Relaxed structures from a DFT study of Al on Si's site at the Lomer edge dislocation in Si (Fd-3m)

They can include metastable forms and reference structures, such as a clean host or a free molecule. Learned potentials proposed many of the starting structures, and made any amorphous part.

The defect in the dipole's cell (AlSi559, charge -1), relaxed in r2SCAN:
560
Lattice="19.118 -19.3038 -1.9265 19.1181 19.3038 1.9234 0 0 15.3992" pbc="T T T"
Si 19.202 -17.248 -0.001
Si 21.218 -15.866 -0.002
Si 17.397 -15.835 0.002
Si 15.894 -11.681 -0.001
Si 19.63 -11.738 -0.002
Si 23.47 -11.731 -0.002
Si 12.126 -11.558 -0.001
Si 25.448 -10.366 -0.003
Si 10.194 -10.294 -0.001
Si 14.05 -10.294 -0.001
Si 17.783 -10.319 -0.001
Si 21.552 -10.343 -0.003
Si 8.273 -6.474 -0.001
Si 12.114 -6.473 -0.001
Si 15.825 -6.31 -0.001
Si 19.53 -6.193 -0.002
Si 23.401 -6.161 -0.003
Si 27.357 -6.039 0.014
Si 31.267 -6.039 0.015
Si 10.193 -5.239 -0.001
Si 6.49 -5.024 -0.001
Si 13.897 -5.024 -0.001
Si 17.576 -4.815 -0.002
Si 21.393 -4.805 -0.003
Si 25.292 -4.734 -0.009
Si 33.332 -4.734 -0.009
Si 29.312 -4.598 0.025
Si 9.003 -1.245 -0.001
Si 11.384 -1.246 -0.001
Si 5.413 -0.765 0
Si 14.973 -0.764 -0.001
Si 1.545 -0.708 0
Si 18.842 -0.707 -0.001
Si 22.713 -0.663 -0.002
Si 35.911 -0.662 -0.004
Si 26.622 -0.53 -0.008
Si 32.003 -0.53 -0.008
Si 18.848 -18.592 1.923
Si 17.583 -14.482 1.926
Si 21.396 -14.495 1.923
Si 19.533 -13.104 1.924
Si 23.396 -13.135 1.922
Si 15.825 -12.994 1.924
Si 10.194 -9.013 1.924
Si 14.05 -9.01 1.924
Si 17.783 -8.983 1.924
Si 21.553 -8.953 1.923
Si 25.446 -8.94 1.929
Si 29.312 -8.925 1.924
Si 8.262 -7.748 1.924
Si 12.125 -7.748 1.924
Si 15.893 -7.623 1.924
Si 19.627 -7.561 1.923
Si 23.47 -7.567 1.921
Si 27.365 -7.49 1.925
Si 10.193 -3.993 1.924
Si 6.583 -3.722 1.924
Si 13.804 -3.722 1.924
Si 17.387 -3.459 1.923
Si 21.215 -3.434 1.922
Si 25.163 -3.34 1.918
Si 33.462 -3.34 1.918
Si 29.312 -3.13 1.926
Si 8.505 -2.479 1.924
Si 11.882 -2.479 1.924
Si 4.987 -2.099 1.924
Si 15.4 -2.098 1.923
Si 19.196 -2.052 1.923
Si 23.055 -2.018 1.921
Si 35.569 -2.018 1.92
Si 27.056 -1.891 1.912
Si 31.569 -1.891 1.911
Si 7.94 1.896 1.924
Si 12.447 1.896 1.924
Si 3.94 2.022 1.925
Si 16.447 2.022 1.924
Si 20.304 2.056 1.924
Si 24.091 2.108 1.929
Si 34.533 2.109 1.927
Si 27.625 2.475 1.916
Si 30.999 2.475 1.918
Si 10.193 3.112 1.924
Si 6.045 3.344 1.924
Si 14.341 3.343 1.924
Si 18.288 3.438 1.924
Si 22.11 3.468 1.927
Si 25.701 3.719 1.923
Si 32.923 3.719 1.922
Si 29.313 3.991 1.923
Si 8.258 7.487 1.924
Si 12.129 7.486 1.924
Si 16.035 7.571 1.924
Si 19.876 7.565 1.924
Si 23.612 7.622 1.923
Si 27.38 7.745 1.923
Si 10.194 8.932 1.923
Si 14.057 8.937 1.923
Si 17.953 8.959 1.924
Si 21.723 8.984 1.923
Si 25.456 9.008 1.923
Si 23.68 12.993 1.923
Si 16.106 13.142 1.924
Si 19.975 13.11 1.924
Si 18.112 14.499 1.922
Si 21.929 14.487 1.923
Si 19.198 -17.249 3.848
Si 21.214 -15.867 3.847
Si 17.39 -15.841 3.848
Si 15.893 -11.681 3.849
Si 19.63 -11.737 3.848
Si 23.467 -11.736 3.849
Si 12.126 -11.557 3.848
Si 10.194 -10.293 3.849
Si 14.049 -10.294 3.849
Si 17.782 -10.319 3.848
Si 21.552 -10.344 3.847
Si 8.273 -6.473 3.849
Si 12.114 -6.473 3.849
Si 15.826 -6.31 3.849
Si 19.531 -6.193 3.848
Si 23.398 -6.164 3.847
Si 27.352 -6.034 3.846
Si 31.273 -6.034 3.846
Si 10.193 -5.239 3.849
Si 6.49 -5.024 3.849
Si 13.897 -5.024 3.849
Si 17.578 -4.815 3.848
Si 21.395 -4.805 3.847
Si 25.289 -4.736 3.845
Si 33.335 -4.737 3.845
Si 9.002 -1.245 3.849
Si 11.384 -1.245 3.849
Si 5.41 -0.766 3.85
Si 14.976 -0.765 3.848
Si 1.539 -0.709 3.849
Si 18.848 -0.709 3.848
Si 22.722 -0.667 3.847
Si 35.903 -0.666 3.846
Si 26.664 -0.548 3.842
Si 31.961 -0.548 3.842
Si 7.545 0.545 3.849
Si 12.841 0.545 3.849
Si 3.604 0.668 3.849
Si 16.783 0.668 3.848
Si 20.657 0.711 3.847
Si 24.529 0.768 3.847
Si 34.096 0.769 3.846
Si 28.12 1.244 3.844
Si 30.504 1.243 3.846
Si 10.193 4.574 3.849
Si 6.17 4.742 3.849
Si 14.216 4.741 3.849
Si 18.11 4.808 3.849
Si 25.608 5.022 3.847
Si 33.015 5.022 3.846
Si 29.312 5.237 3.847
Si 8.232 6.038 3.849
Si 12.155 6.037 3.849
Si 16.109 6.168 3.849
Si 19.973 6.199 3.85
Si 23.68 6.31 3.848
Si 27.391 6.471 3.848
Si 31.233 6.471 3.847
Si 17.953 10.349 3.849
Si 21.722 10.321 3.848
Si 25.456 10.293 3.848
Si 16.036 11.736 3.848
Si 19.878 11.742 3.848
Si 23.613 11.68 3.848
Si 22.117 15.844 3.848
Si 18.291 15.87 3.848
Si 20.309 17.251 3.848
Si 25.445 -10.373 3.85
Si 29.312 -4.563 3.855
Si 21.923 4.821 3.851
Si 14.06 10.363 3.855
Si 12.141 11.813 3.851
Si 18.848 -18.592 5.773
Si 17.582 -14.482 5.77
Si 21.394 -14.498 5.772
Si 19.533 -13.105 5.771
Si 23.393 -13.139 5.772
Si 15.825 -12.994 5.773
Si 10.194 -9.013 5.774
Si 14.05 -9.01 5.774
Si 17.783 -8.983 5.773
Si 21.553 -8.953 5.772
Si 25.449 -8.934 5.772
Si 29.312 -8.924 5.772
Si 8.262 -7.748 5.774
Si 12.125 -7.748 5.774
Si 15.893 -7.623 5.773
Si 19.627 -7.561 5.773
Si 23.47 -7.567 5.772
Si 27.374 -7.479 5.772
Si 10.193 -3.993 5.774
Si 6.582 -3.722 5.774
Si 13.805 -3.722 5.774
Si 17.389 -3.459 5.773
Si 21.216 -3.435 5.773
Si 25.164 -3.341 5.772
Si 33.46 -3.342 5.772
Si 29.313 -3.113 5.773
Si 8.505 -2.479 5.774
Si 11.882 -2.479 5.774
Si 4.986 -2.099 5.774
Si 15.401 -2.098 5.773
Si 19.198 -2.053 5.773
Si 23.057 -2.019 5.773
Si 35.567 -2.018 5.772
Si 27.058 -1.891 5.772
Si 31.566 -1.892 5.772
Si 7.939 1.895 5.774
Si 12.448 1.895 5.774
Si 3.938 2.021 5.774
Si 16.45 2.021 5.773
Si 20.308 2.054 5.773
Si 24.104 2.098 5.773
Si 34.521 2.099 5.771
Si 27.624 2.476 5.771
Si 31 2.475 5.773
Si 10.193 3.111 5.773
Si 6.043 3.343 5.773
Si 14.343 3.342 5.774
Si 18.291 3.436 5.773
Si 22.117 3.461 5.773
Si 25.702 3.721 5.773
Si 32.922 3.721 5.772
Si 29.313 3.991 5.772
Si 8.257 7.484 5.775
Si 12.13 7.484 5.775
Si 16.038 7.567 5.776
Si 19.876 7.566 5.774
Si 23.612 7.623 5.773
Si 27.38 7.746 5.773
Si 10.194 8.928 5.774
Si 14.061 8.93 5.777
Si 17.953 8.958 5.774
Si 21.723 8.985 5.773
Si 25.456 9.009 5.773
Si 23.68 12.994 5.773
Si 16.108 13.138 5.773
Si 19.974 13.11 5.773
Si 18.11 14.499 5.773
Si 21.927 14.487 5.773
Si 19.201 -17.248 7.698
Si 21.217 -15.867 7.698
Si 17.396 -15.836 7.694
Si 15.893 -11.681 7.698
Si 19.629 -11.739 7.697
Si 23.467 -11.736 7.695
Si 12.126 -11.558 7.698
Si 25.445 -10.373 7.694
Si 10.194 -10.294 7.699
Si 14.049 -10.294 7.698
Si 17.782 -10.32 7.698
Si 21.551 -10.345 7.697
Si 8.273 -6.473 7.699
Si 12.114 -6.473 7.699
Si 15.826 -6.31 7.698
Si 19.531 -6.193 7.698
Si 23.398 -6.165 7.698
Si 27.352 -6.034 7.699
Si 31.273 -6.034 7.699
Si 10.193 -5.239 7.699
Si 6.49 -5.024 7.699
Si 13.897 -5.024 7.698
Si 17.578 -4.815 7.698
Si 21.395 -4.805 7.698
Si 25.289 -4.736 7.699
Si 33.335 -4.737 7.699
Si 29.312 -4.563 7.691
Si 9.002 -1.245 7.699
Si 11.384 -1.246 7.699
Si 5.41 -0.766 7.699
Si 14.975 -0.765 7.698
Si 1.539 -0.709 7.699
Si 18.848 -0.709 7.698
Si 22.721 -0.666 7.699
Si 35.903 -0.666 7.697
Si 26.664 -0.547 7.703
Si 31.961 -0.547 7.702
Si 7.545 0.544 7.699
Si 12.841 0.545 7.699
Si 3.603 0.668 7.699
Si 16.783 0.668 7.698
Si 20.657 0.711 7.698
Si 24.529 0.768 7.699
Si 34.096 0.769 7.697
Si 28.12 1.244 7.698
Si 30.504 1.244 7.7
Si 10.193 4.572 7.699
Si 6.17 4.74 7.698
Si 14.217 4.739 7.699
Si 18.112 4.806 7.698
Si 21.924 4.82 7.696
Si 25.608 5.022 7.698
Si 33.015 5.022 7.697
Si 29.312 5.236 7.697
Si 8.231 6.035 7.699
Si 12.155 6.035 7.699
Si 16.112 6.164 7.698
Si 19.973 6.198 7.697
Si 23.681 6.31 7.697
Si 27.392 6.471 7.697
Si 31.233 6.471 7.696
Si 17.953 10.349 7.699
Si 21.722 10.32 7.698
Si 25.456 10.293 7.698
Si 14.057 10.369 7.699
Si 16.036 11.736 7.699
Si 19.877 11.742 7.698
Si 23.612 11.681 7.698
Si 12.132 11.824 7.699
Si 22.116 15.844 7.698
Si 18.289 15.869 7.698
Si 20.307 17.251 7.698
Si 18.854 -18.592 9.623
Si 17.582 -14.483 9.622
Si 21.396 -14.495 9.622
Si 19.533 -13.105 9.622
Si 23.396 -13.135 9.622
Si 15.825 -12.994 9.623
Si 10.194 -9.014 9.624
Si 14.05 -9.011 9.623
Si 17.783 -8.984 9.623
Si 21.552 -8.953 9.622
Si 25.446 -8.94 9.616
Si 29.312 -8.924 9.62
Si 8.262 -7.749 9.624
Si 12.125 -7.748 9.623
Si 15.893 -7.623 9.623
Si 19.627 -7.561 9.623
Si 23.47 -7.567 9.623
Si 27.364 -7.49 9.62
Si 10.193 -3.993 9.624
Si 6.583 -3.722 9.624
Si 13.804 -3.722 9.623
Si 17.387 -3.459 9.623
Si 21.214 -3.434 9.623
Si 25.162 -3.34 9.625
Si 33.462 -3.34 9.626
Si 29.312 -3.129 9.619
Si 8.505 -2.479 9.623
Si 11.882 -2.479 9.624
Si 4.987 -2.099 9.624
Si 15.4 -2.098 9.623
Si 19.196 -2.052 9.623
Si 23.055 -2.018 9.624
Si 35.569 -2.018 9.623
Si 27.055 -1.891 9.633
Si 31.569 -1.891 9.633
Si 7.94 1.895 9.623
Si 12.447 1.895 9.623
Si 3.94 2.022 9.624
Si 16.448 2.022 9.623
Si 20.304 2.055 9.623
Si 24.092 2.107 9.618
Si 34.533 2.108 9.616
Si 27.625 2.476 9.626
Si 30.999 2.475 9.628
Si 10.193 3.111 9.624
Si 6.045 3.343 9.624
Si 14.342 3.342 9.624
Si 18.289 3.437 9.624
Si 22.11 3.467 9.62
Si 25.701 3.719 9.622
Si 32.923 3.72 9.622
Si 29.313 3.991 9.622
Si 8.257 7.484 9.622
Si 12.13 7.483 9.622
Si 16.038 7.567 9.621
Si 19.877 7.564 9.623
Si 23.612 7.622 9.623
Si 27.38 7.745 9.623
Si 10.194 8.928 9.624
Si 14.061 8.93 9.62
Si 17.954 8.957 9.623
Si 21.723 8.984 9.623
Si 25.456 9.008 9.622
Si 23.68 12.993 9.623
Si 16.108 13.138 9.624
Si 19.974 13.109 9.623
Si 18.11 14.499 9.624
Si 21.927 14.487 9.623
Si 19.202 -17.247 11.548
Si 21.218 -15.866 11.547
Si 17.394 -15.839 11.548
Si 15.894 -11.681 11.548
Si 19.63 -11.738 11.547
Si 23.471 -11.731 11.547
Si 12.126 -11.559 11.548
Si 25.449 -10.366 11.548
Si 10.194 -10.294 11.548
Si 14.05 -10.295 11.548
Si 17.783 -10.319 11.548
Si 21.552 -10.344 11.547
Si 8.273 -6.474 11.549
Si 12.114 -6.473 11.548
Si 15.825 -6.31 11.548
Si 19.53 -6.193 11.547
Si 23.401 -6.161 11.547
Si 27.358 -6.038 11.529
Si 31.267 -6.039 11.529
Si 10.193 -5.239 11.549
Si 6.49 -5.024 11.549
Si 13.897 -5.024 11.548
Si 17.576 -4.815 11.548
Si 21.393 -4.805 11.548
Si 29.312 -4.598 11.52
Si 9.003 -1.245 11.548
Si 11.384 -1.246 11.549
Si 5.413 -0.765 11.549
Si 14.973 -0.764 11.548
Si 1.545 -0.708 11.549
Si 18.843 -0.708 11.548
Si 22.713 -0.663 11.549
Si 35.911 -0.663 11.547
Si 7.547 0.545 11.549
Si 12.839 0.545 11.549
Si 3.607 0.669 11.549
Si 16.78 0.669 11.548
Si 20.652 0.712 11.548
Si 24.514 0.781 11.538
Si 34.112 0.782 11.536
Si 28.117 1.233 11.548
Si 30.506 1.233 11.549
Si 10.193 4.574 11.548
Si 6.171 4.742 11.548
Si 14.216 4.741 11.549
Si 18.109 4.808 11.548
Si 21.924 4.819 11.548
Si 25.608 5.02 11.548
Si 33.016 5.021 11.547
Si 29.312 5.236 11.548
Si 8.232 6.038 11.549
Si 12.155 6.037 11.549
Si 16.109 6.168 11.549
Si 19.973 6.198 11.548
Si 23.68 6.309 11.547
Si 27.391 6.47 11.547
Si 31.233 6.471 11.546
Si 17.953 10.349 11.548
Si 21.722 10.32 11.547
Si 25.456 10.292 11.547
Si 14.06 10.363 11.542
Si 16.036 11.736 11.55
Si 19.878 11.741 11.548
Si 23.613 11.68 11.547
Si 12.142 11.813 11.546
Si 22.118 15.844 11.548
Si 18.291 15.87 11.549
Si 20.309 17.251 11.548
Si 25.292 -4.733 11.553
Si 33.332 -4.734 11.554
Si 26.623 -0.53 11.553
Si 32.002 -0.53 11.552
Si 18.854 -18.592 13.473
Si 17.583 -14.483 13.473
Si 21.397 -14.495 13.472
Si 19.533 -13.105 13.472
Si 23.396 -13.134 13.472
Si 15.826 -12.994 13.473
Si 10.194 -9.014 13.473
Si 14.05 -9.01 13.473
Si 17.784 -8.983 13.473
Si 21.554 -8.952 13.472
Si 25.455 -8.927 13.472
Si 29.312 -8.919 13.472
Si 8.262 -7.749 13.474
Si 12.125 -7.748 13.473
Si 15.893 -7.623 13.473
Si 19.627 -7.561 13.472
Si 23.472 -7.565 13.472
Si 27.377 -7.471 13.472
Si 10.193 -3.994 13.474
Si 6.585 -3.723 13.474
Si 13.802 -3.723 13.473
Si 17.38 -3.459 13.472
Si 21.199 -3.433 13.472
Si 25.138 -3.319 13.472
Si 33.487 -3.32 13.472
Al 29.314 -3.065 13.472
Si 8.506 -2.479 13.473
Si 11.881 -2.479 13.474
Si 4.991 -2.099 13.474
Si 15.396 -2.098 13.473
Si 19.186 -2.052 13.473
Si 23.036 -2.023 13.473
Si 35.588 -2.022 13.472
Si 27.003 -1.861 13.472
Si 31.623 -1.86 13.472
Si 7.94 1.896 13.474
Si 12.446 1.896 13.473
Si 3.941 2.023 13.474
Si 16.447 2.023 13.473
Si 20.304 2.056 13.473
Si 24.095 2.103 13.473
Si 34.529 2.104 13.472
Si 27.626 2.474 13.471
Si 30.998 2.473 13.472
Si 10.193 3.112 13.474
Si 6.045 3.344 13.474
Si 14.341 3.343 13.474
Si 18.288 3.438 13.473
Si 22.112 3.464 13.473
Si 25.702 3.718 13.472
Si 32.922 3.718 13.472
Si 29.313 3.99 13.472
Si 8.258 7.487 13.473
Si 12.129 7.486 13.473
Si 16.035 7.571 13.474
Si 19.876 7.565 13.473
Si 23.611 7.622 13.472
Si 27.38 7.745 13.472
Si 10.194 8.932 13.474
Si 14.057 8.937 13.474
Si 17.953 8.958 13.474
Si 21.723 8.984 13.473
Si 25.456 9.008 13.473
Si 23.681 12.993 13.472
Si 16.106 13.142 13.474
Si 19.975 13.11 13.473
Si 18.112 14.499 13.474
Si 21.929 14.487 13.473
Si 7.547 0.545 15.399
Si 12.839 0.546 15.398
Si 3.607 0.669 15.399
Si 16.78 0.669 15.398
Si 20.652 0.712 15.398
Si 24.513 0.781 15.409
Si 34.112 0.782 15.407
Si 28.117 1.233 15.395
Si 30.507 1.232 15.396
Si 10.193 4.575 15.398
Si 6.171 4.743 15.398
Si 14.216 4.742 15.399
Si 18.109 4.809 15.398
Si 21.923 4.819 15.398
Si 25.607 5.021 15.397
Si 33.016 5.021 15.396
Si 29.313 5.236 15.397
Si 8.232 6.039 15.398
Si 12.155 6.038 15.399
Si 16.108 6.169 15.399
Si 19.973 6.198 15.398
Si 23.68 6.309 15.397
Si 27.391 6.47 15.397
Si 31.233 6.471 15.397
Si 21.722 10.321 15.397
Si 25.456 10.293 15.397
Si 14.051 10.376 15.398
Si 17.951 10.35 15.398
Si 16.034 11.738 15.398
Si 19.877 11.742 15.398
Si 23.613 11.68 15.397
Si 12.129 11.833 15.398
Si 22.124 15.844 15.398
Si 18.307 15.871 15.398
Si 20.319 17.252 15.398
